Tetragonal Ti2GeAs3 from first principles

This crystal was derived from Hf2GeAs3 (P-4m2; itself a constructed crystal) by replacing Hf by Ti.

How was it computed?
We optimised the atoms and lattice with plane-wave r2SCAN in our DFT code, keeping the symmetry. For comparison we relaxed it with the hybrid HSE06 (our DFT code), PBEsol (our DFT code) and the machine-learned potential PET-MAD-S 1.6.

Computing times, on virtual CPUs of a shared AMD EPYC server
Method | k-points | One run
r2SCAN (our DFT code) | 10×10×5 | 50 s on 1 CPU
r2SCAN (GPAW) | 10×10×5 | not given
PBEsol (our DFT code) | 10×10×5 | 32 s on 1 CPU
r2SCAN+rVV10 (our DFT code) | 10×10×5 | 41 s on 1 CPU
HSE06 (our DFT code) | 8×8×4 | 61 s on 4 CPUs
PET-MAD-S 1.6 | n/a | under 1 s on 1 CPU
PBEsol+DMFT (w2dynamics) | 12×12×6 | not given
One run is the wall time to compute the 6-atom cell from scratch, at fixed geometry with those k-points, plus any analysis of its bands, orbitals and charges, which differs between methods. DMFT's k-points and times are for primitive cells, which can have fewer atoms, and one run covers its bands and all the iterations of its loop.

HSE06 tends to make a metal's bands too wide and its moments too large, so a GGA is often nearer to measurement. The density of states is a broadened average over interpolated bands, and can be 20% or more from the value at the Fermi level itself.

Where are the atoms?
Tetragonal, P-4m2 (No. 115), with a = 3.577 Å, c = 7.838 Å
Ge 1a (0, 0, 0)
As 1b (1/2, 1/2, 0), 2g (1/2, 0, 0.387)
Ti 2g (0, 1/2, 0.265)

What does the calculation predict?
Formation energy (eV/atom): r2SCAN gives −0.640, HSE06 gives −0.660, PBEsol gives −0.660, PET-MAD-S 1.6 gives −0.638
Volume per atom (Å³): r2SCAN gives 16.72, HSE06 gives 16.42, PBEsol gives 16.28, PET-MAD-S 1.6 gives 16.88
Bulk modulus (GPa): PBEsol gives 123, PET-MAD-S 1.6 gives 103
Density of states at E_F (states/eV per atom): r2SCAN gives 0.33, HSE06 gives 0.26, PBEsol gives 0.35
Highest phonon at Γ (cm⁻¹): PBEsol gives 288, PET-MAD-S 1.6 gives 269

It has no band gap in r2SCAN, and the states at the Fermi level are mainly Ti d and As p. It has none in HSE06 either. Dynamical mean-field theory (PBEsol+DMFT in w2dynamics; U = 3.7 eV and J = 0.57 eV on Ti d; a static U of 2 eV on As p) describes the paramagnet at 600 K. Such results depend on U and J, and some true Mott insulators stay metals. The paramagnet is a Fermi liquid. It has a mass enhancement of 1.1 and no large unscreened d moment.

What is known of its stability?
At 0 K, PBEsol finds no imaginary vibration at the zone centre.